Relaxed surfaces of In3O3N (R-3m)

Miller indices refer to the conventional cell with roughly a = 6.5 Å, c = 16.2 Å. A slab's termination, or an adsorbate's site, needn't be the most stable one. Unless it was free, the lattice is the bulk crystal's, which may come from another functional.

A (11-23) slab with CO added as an adsorbate (1 C, 48 In, 16 N and 49 O atoms), relaxed in r2SCAN with the first 57 atoms held:
114
Lattice="6.5121 0 0 -0.1473 21.3743 0 0 0 25.3713" pbc="T T F"
In 1.533 19.039 6.033
N 2.961 20.521 6.27
O -0.042 20.282 6.549
N 0.513 10.873 6.632
O 4.907 4.721 6.744
O 1.535 14.889 6.655
O 4.773 15.066 6.714
O 3.631 9.441 6.803
O 1.663 4.838 6.855
In 1.641 0.424 7.136
In 1.601 12.749 7.144
In 3.118 16.171 7.237
In 4.975 10.883 7.313
In -0.071 16.149 7.311
In 5.045 2.797 7.391
In 4.623 19.862 7.4
In 0.02 5.946 7.479
In 3.321 6.018 7.527
In 1.79 9.46 7.612
O 1.519 17.668 7.661
O 4.692 17.736 7.688
N 0.322 1.913 7.914
O 3.238 1.945 7.932
O 1.617 7.359 8.047
O 4.99 7.187 8.099
N 3.486 12.357 8.064
O -0.048 12.696 8.423
In 1.717 3.478 8.576
In 4.78 13.96 8.691
O 1.582 20.944 9.188
O 3.19 15.475 9.27
N 6.2 15.528 9.324
O 4.742 20.962 9.252
O 0.089 4.847 9.409
N 3.097 4.929 9.411
O 5.03 10.239 9.504
In 1.648 18.842 9.634
O 1.634 10.23 9.651
In 0.067 0.933 9.884
In 3.308 0.929 9.91
In 5.079 8.194 9.927
In 4.752 16.95 9.941
In 3.311 11.573 10.121
In 1.672 6.3 10.211
In 0.034 11.619 10.231
In 1.435 14.977 10.343
O 1.725 2.303 10.511
O 4.913 2.316 10.527
In 4.824 4.452 10.486
O 6.379 18.407 10.634
N 3.369 18.385 10.709
O 1.679 12.945 10.834
O 4.902 12.977 10.764
N 0.274 7.667 11.047
O 3.294 7.693 10.991
In 4.806 19.894 11.278
In 1.706 9.193 11.593
N 6.385 0.019 11.853
O 3.21 21.364 11.889
O 4.756 16.141 12.145
O 1.615 16.164 12.1
O 0.136 10.687 12.216
N 3.145 10.703 12.151
O 1.746 5.392 12.341
In 1.829 3.264 12.394
O 4.94 5.401 12.362
In 5.092 14.063 12.552
In 3.124 17.611 12.648
In 4.985 1.42 12.663
In -0.118 17.5 12.725
In 1.751 12.079 12.937
In 0.092 6.784 12.991
In 3.353 6.784 12.972
In 1.439 20.865 12.995
In 4.866 10.205 13.226
O 4.754 18.803 13.3
O 1.485 18.772 13.395
O 0.047 2.848 13.465
N 3.566 2.786 13.459
O 4.946 8.124 13.638
O 1.792 8.152 13.626
N 0.319 13.495 13.629
O 3.307 13.641 13.597
In 1.69 15.077 13.924
In 4.937 4.267 14.315
O 0.12 16.394 14.495
O 1.659 0.528 14.792
O 4.986 0.317 14.91
O 3.415 5.777 14.944
N 6.333 5.833 14.971
O 5.003 11.399 15.003
O 1.879 11.516 15.292
In 3.32 1.733 15.351
In 0.106 1.763 15.405
In 4.604 19.611 15.397
In 1.609 4.947 15.493
In 1.986 9.23 15.536
N 2.835 16.186 15.492
In 3.545 12.881 15.594
In 5.092 7.421 15.738
In 0.118 12.776 15.66
In 1.294 18.108 15.863
O 4.991 2.89 16.017
In 5.06 16.287 15.956
O 2.702 19.512 16.029
O 1.73 3.006 16.118
O 0.099 8.909 16.247
O 5.108 14.152 16.243
O 1.964 14.184 16.389
N 5.779 18.231 16.447
C 2.094 15.538 16.466
N 3.714 8.76 16.572
In 5.141 10.272 16.96
O 1.412 16.155 17.301

A (11-23) slab with CO added as an adsorbate (1 C, 48 In, 16 N and 49 O atoms), relaxed in r2SCAN with the first 57 atoms held:
114
Lattice="6.5121 0 0 -0.1473 21.3743 0 0 0 25.3713" pbc="T T F"
In 1.533 19.039 6.033
N 2.961 20.521 6.27
O -0.042 20.282 6.549
N 0.513 10.873 6.632
O 4.907 4.721 6.744
O 1.535 14.889 6.655
O 4.773 15.066 6.714
O 3.631 9.441 6.803
O 1.663 4.838 6.855
In 1.641 0.424 7.136
In 1.601 12.749 7.144
In 3.118 16.171 7.237
In 4.975 10.883 7.313
In -0.071 16.149 7.311
In 5.045 2.797 7.391
In 4.623 19.862 7.4
In 0.02 5.946 7.479
In 3.321 6.018 7.527
In 1.79 9.46 7.612
O 1.519 17.668 7.661
O 4.692 17.736 7.688
N 0.322 1.913 7.914
O 3.238 1.945 7.932
O 1.617 7.359 8.047
O 4.99 7.187 8.099
N 3.486 12.357 8.064
O -0.048 12.696 8.423
In 1.717 3.478 8.576
In 4.78 13.96 8.691
O 1.582 20.944 9.188
O 3.19 15.475 9.27
N 6.2 15.528 9.324
O 4.742 20.962 9.252
O 0.089 4.847 9.409
N 3.097 4.929 9.411
O 5.03 10.239 9.504
In 1.648 18.842 9.634
O 1.634 10.23 9.651
In 0.067 0.933 9.884
In 3.308 0.929 9.91
In 5.079 8.194 9.927
In 4.752 16.95 9.941
In 3.311 11.573 10.121
In 1.672 6.3 10.211
In 0.034 11.619 10.231
In 1.435 14.977 10.343
O 1.725 2.303 10.511
O 4.913 2.316 10.527
In 4.824 4.452 10.486
O 6.379 18.407 10.634
N 3.369 18.385 10.709
O 1.679 12.945 10.834
O 4.902 12.977 10.764
N 0.274 7.667 11.047
O 3.294 7.693 10.991
In 4.806 19.894 11.278
In 1.706 9.193 11.593
N 6.375 0.037 11.836
O 3.386 0.009 11.893
N 3.129 10.723 12.147
O 0.122 10.712 12.225
O 1.552 16.096 12.177
O 4.893 16.123 12.161
O 1.748 5.407 12.335
In 1.843 3.298 12.374
O 4.952 5.406 12.354
In 5.041 14.005 12.533
In 5.009 1.469 12.648
In -0.011 17.481 12.679
In 3.198 17.451 12.679
In 1.723 12.139 12.928
In 1.441 20.963 12.93
In 0.089 6.799 12.99
In 3.362 6.787 12.96
In 4.843 10.213 13.226
O 4.889 18.828 13.26
N 3.58 2.83 13.437
O 1.533 18.877 13.395
O 0.085 2.847 13.474
O 1.782 8.121 13.615
O 4.939 8.128 13.647
N 0.251 13.583 13.645
O 3.295 13.639 13.661
In 4.972 4.28 14.298
In 1.645 15.071 14.285
N 3.039 16.654 14.724
O 5.027 0.444 14.779
O 1.729 0.523 14.794
O 0.101 16.726 14.82
O 3.44 5.777 14.932
N 6.342 5.838 14.965
O 1.771 11.281 15.117
O 4.955 11.325 15.072
In 4.639 19.789 15.086
In 3.341 1.821 15.333
In 0.168 1.806 15.449
In 4.805 15.834 15.405
In 1.626 5.001 15.499
In 1.915 9.153 15.529
In 1.704 18.192 15.466
In 0.087 12.69 15.622
In 3.368 12.703 15.648
In 5.048 7.377 15.748
O 5.023 2.915 16.021
O 1.765 3.057 16.125
O 1.742 13.907 16.157
O 0.045 8.828 16.328
O 4.976 13.996 16.255
N 0 19.413 16.318
O 3.114 19.392 16.292
N 3.623 8.647 16.607
C 0.231 20.451 16.9
In 5.045 10.161 17.008
O 0.519 0.114 17.44

A (11-23) slab (48 In, 16 N and 48 O atoms), relaxed in r2SCAN with the first 57 atoms held:
112
Lattice="6.5121 0 0 -0.1473 21.3743 0 0 0 25.3713" pbc="T T F"
In 1.533 19.039 6.033
N 2.961 20.521 6.27
O -0.042 20.282 6.549
N 0.513 10.873 6.632
O 4.907 4.721 6.744
O 1.535 14.889 6.655
O 4.773 15.066 6.714
O 3.631 9.441 6.803
O 1.663 4.838 6.855
In 1.641 0.424 7.136
In 1.601 12.749 7.144
In 3.118 16.171 7.237
In 4.975 10.883 7.313
In -0.071 16.149 7.311
In 5.045 2.797 7.391
In 4.623 19.862 7.4
In 0.02 5.946 7.479
In 3.321 6.018 7.527
In 1.79 9.46 7.612
O 1.519 17.668 7.661
O 4.692 17.736 7.688
N 0.322 1.913 7.914
O 3.238 1.945 7.932
O 1.617 7.359 8.047
O 4.99 7.187 8.099
N 3.486 12.357 8.064
O -0.048 12.696 8.423
In 1.717 3.478 8.576
In 4.78 13.96 8.691
O 1.582 20.944 9.188
O 3.19 15.475 9.27
N 6.2 15.528 9.324
O 4.742 20.962 9.252
O 0.089 4.847 9.409
N 3.097 4.929 9.411
O 5.03 10.239 9.504
In 1.648 18.842 9.634
O 1.634 10.23 9.651
In 0.067 0.933 9.884
In 3.308 0.929 9.91
In 5.079 8.194 9.927
In 4.752 16.95 9.941
In 3.311 11.573 10.121
In 1.672 6.3 10.211
In 0.034 11.619 10.231
In 1.435 14.977 10.343
O 1.725 2.303 10.511
O 4.913 2.316 10.527
In 4.824 4.452 10.486
O 6.379 18.407 10.634
N 3.369 18.385 10.709
O 1.679 12.945 10.834
O 4.902 12.977 10.764
N 0.274 7.667 11.047
O 3.294 7.693 10.991
In 4.806 19.894 11.278
In 1.706 9.193 11.593
N 6.386 0.045 11.824
O 3.365 0.02 11.881
O 4.834 16.142 12.035
O 1.612 16.112 12.107
O 0.133 10.679 12.238
N 3.144 10.702 12.162
O 1.746 5.396 12.345
In 1.836 3.259 12.385
O 4.935 5.41 12.36
In 5.081 14.112 12.528
In -0.035 17.467 12.642
In 4.987 1.412 12.661
In 3.202 17.516 12.751
In 1.761 12.136 12.931
In 1.432 20.892 12.945
In 0.08 6.779 12.987
In 3.351 6.783 12.961
In 4.865 10.244 13.236
O 4.878 18.858 13.22
O 1.482 18.847 13.369
N 3.563 2.783 13.461
O 0.059 2.866 13.463
N 0.315 13.558 13.548
O 1.77 8.126 13.619
O 3.325 13.611 13.601
O 4.931 8.143 13.684
In 1.735 15.127 14.179
In 4.943 4.234 14.296
O 0.042 16.379 14.442
O 5.043 0.352 14.824
O 1.67 0.523 14.774
N 3.027 16.73 14.806
O 3.421 5.768 14.939
N 6.338 5.799 14.957
O 1.823 11.35 15.183
O 4.995 11.42 15.215
In 3.339 1.692 15.344
In 4.725 19.623 15.264
In 0.128 1.765 15.392
In 1.615 4.914 15.479
In 1.891 9.224 15.47
In 0.073 12.941 15.562
In 3.396 12.916 15.634
In 1.539 18.204 15.562
In 5.02 7.287 15.736
In 4.914 16.337 15.728
O 4.996 2.874 16.016
O 1.753 2.991 16.125
O 2.885 19.641 16.077
O 1.741 14.021 16.158
O 4.978 14.197 16.217
N 6.002 18.211 16.24
O 0.044 8.804 16.324
N 3.552 8.564 16.602
In 4.981 10.045 16.839

A (11-23) slab with H added as an adsorbate (1 H, 36 In, 12 N and 36 O atoms), relaxed in r2SCAN with the first 51 atoms held:
85
Lattice="6.5121 0 0 -0.1473 21.3743 0 0 0 22.6135" pbc="T T F"
In 1.641 19.014 6.003
O 1.462 17.053 6.241
N 2.979 20.509 6.184
O -0.03 20.157 6.356
O 4.955 4.584 6.56
O 4.759 14.873 6.643
O 1.753 4.716 6.732
N 0.496 10.645 6.807
In 1.569 0.381 6.989
In 3.123 16.023 7.116
In 6.343 16.085 7.128
O 1.539 14.567 7.199
In 5.028 2.711 7.304
In 0.08 5.783 7.316
In 1.613 12.406 7.288
In 4.658 19.794 7.291
In 3.414 5.847 7.443
O 4.616 17.651 7.498
O 3.188 1.854 7.659
In 5.072 10.861 7.68
N 0.314 1.86 7.775
O 5.08 7.066 7.787
O 1.667 7.204 7.947
In 1.698 9.293 7.941
O 3.748 9.287 7.881
N 3.552 12.33 8.247
In 1.767 3.421 8.491
O 0.126 12.869 8.756
In 4.78 13.993 8.78
O 4.811 20.808 9.147
O 1.471 20.881 9.068
N 6.175 15.668 9.229
O 0.14 4.777 9.282
O 3.227 15.538 9.254
N 3.195 4.873 9.381
In 3.303 0.837 9.58
In 4.877 8.21 9.566
In 1.39 14.567 9.574
In 0.031 0.963 9.784
O 1.579 10.378 9.822
O 5.058 10.359 9.975
O 4.784 2.224 10.138
In 1.665 6.291 10.057
In 4.847 16.978 10.057
O 1.751 2.205 10.291
In 3.299 11.619 10.33
In 4.965 4.372 10.547
In 0.026 11.745 10.534
In 1.792 19.39 10.54
O 1.711 13.076 11.046
O 4.884 13.149 10.966
N 0.139 7.705 10.733
O 3.185 7.791 10.827
N 3.528 18.33 10.875
O -0.035 18.418 10.856
In 4.932 19.94 11.335
O 3.166 21.268 11.477
In 1.563 9.177 11.626
N 6.324 0.237 11.855
In 1.555 3.345 12.064
O 1.658 5.386 12.185
O 6.045 3.271 12.291
O 4.764 5.515 12.337
N 3.009 10.73 12.345
In 4.781 1.649 12.357
O 0.149 10.732 12.461
O 5.047 16.306 12.563
In 6.416 6.775 12.674
In 1.686 0.108 12.841
In 3.261 6.83 12.793
In 4.814 9.92 12.839
In 5.052 14.158 12.832
O 1.664 19.389 12.878
In 3.378 17.81 12.97
In 0.068 17.875 12.984
In 1.772 12.244 13.121
N 2.79 1.964 13.271
O 1.579 7.866 13.39
O 4.956 19.067 13.447
O 4.883 8.023 13.559
O 3.234 13.797 13.792
N 0.216 13.47 13.945
O 1.725 16.892 13.858
H 2.836 2.307 14.231
In 1.584 14.928 14.29

A (11-23) slab with H added as an adsorbate (1 H, 36 In, 12 N and 36 O atoms, net moment 1 μB), relaxed in r2SCAN with the first 51 atoms held:
85
Lattice="6.5121 0 0 -0.1473 21.3743 0 0 0 22.6135" pbc="T T F"
In 1.641 19.014 6.003
O 1.462 17.053 6.241
N 2.979 20.509 6.184
O -0.03 20.157 6.356
O 4.955 4.584 6.56
O 4.759 14.873 6.643
O 1.753 4.716 6.732
N 0.496 10.645 6.807
In 1.569 0.381 6.989
In 3.123 16.023 7.116
In 6.343 16.085 7.128
O 1.539 14.567 7.199
In 5.028 2.711 7.304
In 0.08 5.783 7.316
In 1.613 12.406 7.288
In 4.658 19.794 7.291
In 3.414 5.847 7.443
O 4.616 17.651 7.498
O 3.188 1.854 7.659
In 5.072 10.861 7.68
N 0.314 1.86 7.775
O 5.08 7.066 7.787
O 1.667 7.204 7.947
In 1.698 9.293 7.941
O 3.748 9.287 7.881
N 3.552 12.33 8.247
In 1.767 3.421 8.491
O 0.126 12.869 8.756
In 4.78 13.993 8.78
O 4.811 20.808 9.147
O 1.471 20.881 9.068
N 6.175 15.668 9.229
O 0.14 4.777 9.282
O 3.227 15.538 9.254
N 3.195 4.873 9.381
In 3.303 0.837 9.58
In 4.877 8.21 9.566
In 1.39 14.567 9.574
In 0.031 0.963 9.784
O 1.579 10.378 9.822
O 5.058 10.359 9.975
O 4.784 2.224 10.138
In 1.665 6.291 10.057
In 4.847 16.978 10.057
O 1.751 2.205 10.291
In 3.299 11.619 10.33
In 4.965 4.372 10.547
In 0.026 11.745 10.534
In 1.792 19.39 10.54
O 1.711 13.076 11.046
O 4.884 13.149 10.966
N 0.14 7.728 10.739
O 3.189 7.818 10.835
N 3.523 18.31 10.844
O -0.045 18.425 10.831
In 4.912 19.947 11.351
O 3.053 21.089 11.369
In 1.569 9.179 11.638
N 6.284 0.243 11.876
In 1.618 3.273 12.181
O 6.08 3.294 12.234
O 1.662 5.375 12.169
O 4.765 5.525 12.324
N 3.028 10.741 12.337
In 4.758 1.709 12.432
O 0.155 10.795 12.484
O 5.031 16.273 12.454
In 6.434 6.736 12.668
In 1.711 0.138 12.842
In 3.251 6.801 12.793
In 4.833 9.867 12.757
In 5.015 14.218 12.768
In 0.065 17.835 12.937
In 3.308 17.794 12.92
O 1.634 19.343 12.941
In 1.84 12.307 13.084
N 2.82 1.921 13.313
O 1.582 7.872 13.385
O 4.928 18.96 13.448
O 4.893 8.012 13.542
O 1.685 16.614 13.471
O 3.265 13.763 13.822
N 0.268 13.583 13.94
H 6.357 13.085 14.726
In 1.782 14.97 14.733

A (11-23) slab with H added as an adsorbate (1 H, 36 In, 12 N and 36 O atoms), relaxed in r2SCAN with the first 51 atoms held:
85
Lattice="6.5121 0 0 -0.1473 21.3743 0 0 0 22.6135" pbc="T T F"
In 1.641 19.014 6.003
O 1.462 17.053 6.241
N 2.979 20.509 6.184
O -0.03 20.157 6.356
O 4.955 4.584 6.56
O 4.759 14.873 6.643
O 1.753 4.716 6.732
N 0.496 10.645 6.807
In 1.569 0.381 6.989
In 3.123 16.023 7.116
In 6.343 16.085 7.128
O 1.539 14.567 7.199
In 5.028 2.711 7.304
In 0.08 5.783 7.316
In 1.613 12.406 7.288
In 4.658 19.794 7.291
In 3.414 5.847 7.443
O 4.616 17.651 7.498
O 3.188 1.854 7.659
In 5.072 10.861 7.68
N 0.314 1.86 7.775
O 5.08 7.066 7.787
O 1.667 7.204 7.947
In 1.698 9.293 7.941
O 3.748 9.287 7.881
N 3.552 12.33 8.247
In 1.767 3.421 8.491
O 0.126 12.869 8.756
In 4.78 13.993 8.78
O 4.811 20.808 9.147
O 1.471 20.881 9.068
N 6.175 15.668 9.229
O 0.14 4.777 9.282
O 3.227 15.538 9.254
N 3.195 4.873 9.381
In 3.303 0.837 9.58
In 4.877 8.21 9.566
In 1.39 14.567 9.574
In 0.031 0.963 9.784
O 1.579 10.378 9.822
O 5.058 10.359 9.975
O 4.784 2.224 10.138
In 1.665 6.291 10.057
In 4.847 16.978 10.057
O 1.751 2.205 10.291
In 3.299 11.619 10.33
In 4.965 4.372 10.547
In 0.026 11.745 10.534
In 1.792 19.39 10.54
O 1.711 13.076 11.046
O 4.884 13.149 10.966
N 0.148 7.692 10.75
O -0.038 18.413 10.844
O 3.224 7.734 10.859
N 3.517 18.304 10.87
In 4.934 19.925 11.305
O 3.117 21.163 11.407
In 1.595 9.168 11.633
N 6.303 0.245 11.855
In 1.769 3.25 12.181
O 1.687 5.318 12.197
N 3.02 10.714 12.344
O 4.882 5.36 12.434
In 4.688 1.499 12.46
O 0.157 10.693 12.456
O 6.156 3.123 12.59
O 5.051 16.306 12.577
In -0.033 6.782 12.695
In 3.304 6.735 12.794
In 4.822 9.88 12.813
In 5.05 14.166 12.835
In 1.697 0.13 12.867
O 1.641 19.388 12.88
H 5.776 3.944 12.968
In 3.364 17.83 12.971
In 0.062 17.89 12.989
In 1.778 12.234 13.123
N 2.831 1.89 13.387
O 1.649 7.83 13.391
O 4.945 19.079 13.432
O 4.897 7.96 13.528
O 3.23 13.781 13.788
N 0.217 13.457 13.933
O 1.721 16.887 13.854
In 1.578 14.927 14.266

A (11-23) slab with H added as an adsorbate (1 H, 36 In, 12 N and 36 O atoms), relaxed in r2SCAN with the first 51 atoms held:
85
Lattice="6.5121 0 0 -0.1473 21.3743 0 0 0 22.6135" pbc="T T F"
In 1.641 19.014 6.003
O 1.462 17.053 6.241
N 2.979 20.509 6.184
O -0.03 20.157 6.356
O 4.955 4.584 6.56
O 4.759 14.873 6.643
O 1.753 4.716 6.732
N 0.496 10.645 6.807
In 1.569 0.381 6.989
In 3.123 16.023 7.116
In 6.343 16.085 7.128
O 1.539 14.567 7.199
In 5.028 2.711 7.304
In 0.08 5.783 7.316
In 1.613 12.406 7.288
In 4.658 19.794 7.291
In 3.414 5.847 7.443
O 4.616 17.651 7.498
O 3.188 1.854 7.659
In 5.072 10.861 7.68
N 0.314 1.86 7.775
O 5.08 7.066 7.787
O 1.667 7.204 7.947
In 1.698 9.293 7.941
O 3.748 9.287 7.881
N 3.552 12.33 8.247
In 1.767 3.421 8.491
O 0.126 12.869 8.756
In 4.78 13.993 8.78
O 4.811 20.808 9.147
O 1.471 20.881 9.068
N 6.175 15.668 9.229
O 0.14 4.777 9.282
O 3.227 15.538 9.254
N 3.195 4.873 9.381
In 3.303 0.837 9.58
In 4.877 8.21 9.566
In 1.39 14.567 9.574
In 0.031 0.963 9.784
O 1.579 10.378 9.822
O 5.058 10.359 9.975
O 4.784 2.224 10.138
In 1.665 6.291 10.057
In 4.847 16.978 10.057
O 1.751 2.205 10.291
In 3.299 11.619 10.33
In 4.965 4.372 10.547
In 0.026 11.745 10.534
In 1.792 19.39 10.54
O 1.711 13.076 11.046
O 4.884 13.149 10.966
N 0.141 7.692 10.81
O 3.184 7.809 10.912
N 3.523 18.297 10.884
O -0.046 18.426 10.864
In 4.92 19.966 11.346
O 3.071 21.109 11.368
In 1.543 9.193 11.574
N 6.301 0.272 11.875
In 1.646 3.279 12.179
O 6.118 3.332 12.209
O 1.638 5.455 12.271
In 4.785 1.726 12.429
O 4.704 5.433 12.373
N 2.978 10.677 12.359
O 0.144 10.68 12.463
O 5.063 16.309 12.61
In 6.354 6.642 12.663
In 1.734 0.174 12.835
In 3.261 6.77 12.812
In 4.806 9.856 12.761
In 5.054 14.187 12.835
O 1.644 19.4 12.913
In 0.061 17.926 13.004
In 3.35 17.863 12.985
In 1.783 12.255 13.116
N 2.855 1.96 13.313
O 4.936 19.086 13.466
O 1.54 7.848 13.587
O 4.872 7.966 13.581
O 3.229 13.783 13.778
N 0.219 13.456 13.936
O 1.717 16.9 13.88
In 1.573 14.943 14.241
H 1.531 8.37 14.397

A (11-23) slab (36 In, 12 N and 36 O atoms), relaxed in r2SCAN with the first 51 atoms held:
84
Lattice="6.5121 0 0 -0.1473 21.3743 0 0 0 22.6135" pbc="T T F"
In 1.641 19.014 6.003
O 1.462 17.053 6.241
N 2.979 20.509 6.184
O -0.03 20.157 6.356
O 4.955 4.584 6.56
O 4.759 14.873 6.643
O 1.753 4.716 6.732
N 0.496 10.645 6.807
In 1.569 0.381 6.989
In 3.123 16.023 7.116
In 6.343 16.085 7.128
O 1.539 14.567 7.199
In 5.028 2.711 7.304
In 0.08 5.783 7.316
In 1.613 12.406 7.288
In 4.658 19.794 7.291
In 3.414 5.847 7.443
O 4.616 17.651 7.498
O 3.188 1.854 7.659
In 5.072 10.861 7.68
N 0.314 1.86 7.775
O 5.08 7.066 7.787
O 1.667 7.204 7.947
In 1.698 9.293 7.941
O 3.748 9.287 7.881
N 3.552 12.33 8.247
In 1.767 3.421 8.491
O 0.126 12.869 8.756
In 4.78 13.993 8.78
O 4.811 20.808 9.147
O 1.471 20.881 9.068
N 6.175 15.668 9.229
O 0.14 4.777 9.282
O 3.227 15.538 9.254
N 3.195 4.873 9.381
In 3.303 0.837 9.58
In 4.877 8.21 9.566
In 1.39 14.567 9.574
In 0.031 0.963 9.784
O 1.579 10.378 9.822
O 5.058 10.359 9.975
O 4.784 2.224 10.138
In 1.665 6.291 10.057
In 4.847 16.978 10.057
O 1.751 2.205 10.291
In 3.299 11.619 10.33
In 4.965 4.372 10.547
In 0.026 11.745 10.534
In 1.792 19.39 10.54
O 1.711 13.076 11.046
O 4.884 13.149 10.966
N 0.135 7.71 10.733
O 3.19 7.806 10.831
N 3.52 18.289 10.884
O -0.045 18.42 10.86
In 4.914 19.963 11.336
O 3.057 21.089 11.359
In 1.562 9.162 11.622
N 6.29 0.252 11.867
In 1.631 3.289 12.173
O 6.093 3.295 12.233
O 1.662 5.378 12.167
O 4.761 5.517 12.326
N 3.016 10.722 12.339
In 4.77 1.72 12.432
O 0.142 10.729 12.454
O 5.078 16.304 12.615
In 6.427 6.736 12.67
In 1.717 0.175 12.826
In 3.25 6.8 12.797
In 4.814 9.872 12.81
In 5.037 14.163 12.823
O 1.644 19.389 12.916
In 0.06 17.933 12.998
In 3.351 17.869 12.986
In 1.762 12.202 13.124
N 2.834 1.937 13.306
O 1.577 7.866 13.382
O 4.935 19.082 13.471
O 4.886 7.999 13.553
O 3.211 13.8 13.756
N 0.203 13.446 13.932
O 1.72 16.902 13.873
In 1.54 14.942 14.111

A (11-23) slab (36 In, 12 N and 36 O atoms), relaxed in HSE06+D4 with the first 51 atoms held:
84
Lattice="6.5121 0 0 -0.1473 21.3743 0 0 0 22.6135" pbc="T T F"
In 1.641 19.014 6.003
O 1.462 17.053 6.241
N 2.979 20.509 6.184
O -0.03 20.157 6.356
O 4.955 4.584 6.56
O 4.759 14.873 6.643
O 1.753 4.716 6.732
N 0.496 10.645 6.807
In 1.569 0.381 6.989
In 3.123 16.023 7.116
In 6.343 16.085 7.128
O 1.539 14.567 7.199
In 5.028 2.711 7.304
In 0.08 5.783 7.316
In 1.613 12.406 7.288
In 4.658 19.794 7.291
In 3.414 5.847 7.443
O 4.616 17.651 7.498
O 3.188 1.854 7.659
In 5.072 10.861 7.68
N 0.314 1.86 7.775
O 5.08 7.066 7.787
O 1.667 7.204 7.947
In 1.698 9.293 7.941
O 3.748 9.287 7.881
N 3.552 12.33 8.247
In 1.767 3.421 8.491
O 0.126 12.869 8.756
In 4.78 13.993 8.78
O 4.811 20.808 9.147
O 1.471 20.881 9.068
N 6.175 15.668 9.229
O 0.14 4.777 9.282
O 3.227 15.538 9.254
N 3.195 4.873 9.381
In 3.303 0.837 9.58
In 4.877 8.21 9.566
In 1.39 14.567 9.574
In 0.031 0.963 9.784
O 1.579 10.378 9.822
O 5.058 10.359 9.975
O 4.784 2.224 10.138
In 1.665 6.291 10.057
In 4.847 16.978 10.057
O 1.751 2.205 10.291
In 3.299 11.619 10.33
In 4.965 4.372 10.547
In 0.026 11.745 10.534
In 1.792 19.39 10.54
O 1.711 13.076 11.046
O 4.884 13.149 10.966
N 0.145 7.719 10.706
O 3.193 7.808 10.809
N 3.526 18.303 10.847
O -0.042 18.433 10.826
In 4.916 19.971 11.289
O 3.056 21.077 11.334
In 1.565 9.163 11.594
N 6.279 0.252 11.845
In 1.621 3.298 12.149
O 1.668 5.379 12.144
O 6.089 3.289 12.218
O 4.779 5.54 12.293
N 3.012 10.721 12.318
In 4.768 1.723 12.404
O 0.136 10.724 12.431
O 5.092 16.305 12.549
In 6.432 6.759 12.628
In 1.709 0.189 12.772
In 3.259 6.805 12.753
In 4.811 9.882 12.757
In 5.059 14.174 12.789
In 0.057 17.936 12.939
In 3.35 17.897 12.931
O 1.634 19.401 12.875
In 1.766 12.194 13.097
N 2.828 1.934 13.242
O 1.589 7.86 13.334
O 4.941 19.068 13.43
O 4.886 8.017 13.49
O 3.24 13.802 13.711
O 1.727 16.895 13.756
N 0.235 13.47 13.868
In 1.583 14.944 14.009

A (11-23) slab with H added as an adsorbate (1 H, 36 In, 12 N and 36 O atoms, net moment 1 μB), relaxed in HSE06+D4 with the first 51 atoms held:
85
Lattice="6.5121 0 0 -0.1473 21.3743 0 0 0 22.6135" pbc="T T F"
In 1.641 19.014 6.003
O 1.462 17.053 6.241
N 2.979 20.509 6.184
O -0.03 20.157 6.356
O 4.955 4.584 6.56
O 4.759 14.873 6.643
O 1.753 4.716 6.732
N 0.496 10.645 6.807
In 1.569 0.381 6.989
In 3.123 16.023 7.116
In 6.343 16.085 7.128
O 1.539 14.567 7.199
In 5.028 2.711 7.304
In 0.08 5.783 7.316
In 1.613 12.406 7.288
In 4.658 19.794 7.291
In 3.414 5.847 7.443
O 4.616 17.651 7.498
O 3.188 1.854 7.659
In 5.072 10.861 7.68
N 0.314 1.86 7.775
O 5.08 7.066 7.787
O 1.667 7.204 7.947
In 1.698 9.293 7.941
O 3.748 9.287 7.881
N 3.552 12.33 8.247
In 1.767 3.421 8.491
O 0.126 12.869 8.756
In 4.78 13.993 8.78
O 4.811 20.808 9.147
O 1.471 20.881 9.068
N 6.175 15.668 9.229
O 0.14 4.777 9.282
O 3.227 15.538 9.254
N 3.195 4.873 9.381
In 3.303 0.837 9.58
In 4.877 8.21 9.566
In 1.39 14.567 9.574
In 0.031 0.963 9.784
O 1.579 10.378 9.822
O 5.058 10.359 9.975
O 4.784 2.224 10.138
In 1.665 6.291 10.057
In 4.847 16.978 10.057
O 1.751 2.205 10.291
In 3.299 11.619 10.33
In 4.965 4.372 10.547
In 0.026 11.745 10.534
In 1.792 19.39 10.54
O 1.711 13.076 11.046
O 4.884 13.149 10.966
N 0.149 7.737 10.712
O 3.194 7.823 10.814
N 3.528 18.321 10.81
O -0.043 18.436 10.8
In 4.914 19.954 11.307
O 3.053 21.079 11.343
In 1.571 9.183 11.612
N 6.273 0.244 11.852
O 1.668 5.377 12.145
In 1.61 3.284 12.156
O 6.078 3.29 12.219
O 4.783 5.551 12.289
N 3.024 10.742 12.317
In 4.758 1.714 12.403
O 5.041 16.276 12.41
O 0.146 10.79 12.459
In 6.44 6.76 12.626
In 3.261 6.809 12.749
In 4.83 9.878 12.704
In 5.026 14.233 12.732
In 1.705 0.158 12.786
In 0.064 17.848 12.888
In 3.308 17.82 12.872
O 1.625 19.361 12.89
In 1.854 12.309 13.055
N 2.817 1.92 13.248
O 1.595 7.868 13.337
O 1.691 16.649 13.421
O 4.931 18.953 13.404
O 4.893 8.031 13.48
O 3.271 13.781 13.766
N 0.281 13.59 13.883
In 1.785 14.986 14.642
H 6.379 13.109 14.68
